Relaxed point defects in NaGa3Ag2Mg2S8 (P2)

Each is one defect in a periodic cell, named by the atoms that it adds and removes. Nearby atoms may have rearranged, and its site needn't be the most stable one. Unless it was free, the lattice is the bulk crystal's, which may come from another functional.

One Na vacancy (Ag8Ga12Mg8Na3S32, charge -1), relaxed in r2SCAN:
63
Lattice="11.6526 0 0.0004 5.8263 10.6627 0.0002 5.7407 0 11.4615" pbc="T T T"
Ga 2.855 2.558 0.01
Ga 5.827 5.225 0.003
Ga 11.654 5.27 0.005
Na 11.647 10.657 -0.001
Ag 14.67 8.039 0.072
S 4.304 3.947 1.245
S 1.587 1.27 1.34
S 10.177 3.979 1.252
S 7.107 6.473 1.403
S 12.956 6.512 1.401
S 7.537 1.418 1.477
S 16.055 9.53 1.525
S 10.058 9.326 1.636
Ag 11.712 2.571 2.814
Mg 17.436 8.054 2.784
Ga 8.639 10.636 2.796
Ga 14.615 10.626 2.805
Ag 5.81 2.616 2.859
Mg 8.715 5.266 2.851
Mg 14.534 5.267 2.857
Mg 11.637 8.007 2.855
S 13.225 9.353 4.043
S 7.33 9.343 4.093
S 4.034 1.413 4.202
S 9.929 1.43 4.25
S 10.328 6.489 4.309
S 16.15 6.503 4.284
S 7.27 3.981 4.484
S 13.086 3.979 4.497
Na 5.779 0.003 5.679
Ga 8.703 2.605 5.731
Ga 14.527 2.611 5.727
Ga 5.783 5.282 5.716
Ag 8.712 7.992 5.723
Ag 14.537 7.975 5.726
Ga 11.609 5.284 5.751
Na 17.424 10.657 5.779
S 10.12 3.986 6.986
S 15.953 3.984 6.969
S 18.716 6.501 7.144
S 7.469 1.421 7.198
S 13.361 1.402 7.238
S 12.891 6.516 7.173
S 10.06 9.341 7.371
S 15.814 9.349 7.424
Ag 11.606 2.612 8.587
Ag 17.359 2.572 8.635
Mg 8.667 5.272 8.608
Mg 14.498 5.27 8.601
Mg 17.409 8.007 8.609
Mg 11.609 8.058 8.684
Ga 14.43 10.629 8.659
Ga 20.401 10.638 8.661
S 18.984 9.332 9.828
S 12.989 9.536 9.943
S 9.862 1.428 9.973
S 15.806 1.283 10.101
S 10.286 6.465 10.055
S 16.09 6.5 10.056
S 13.085 3.946 10.219
S 18.866 3.98 10.212
Ga 14.544 2.557 11.446
Ag 14.411 8.041 11.369
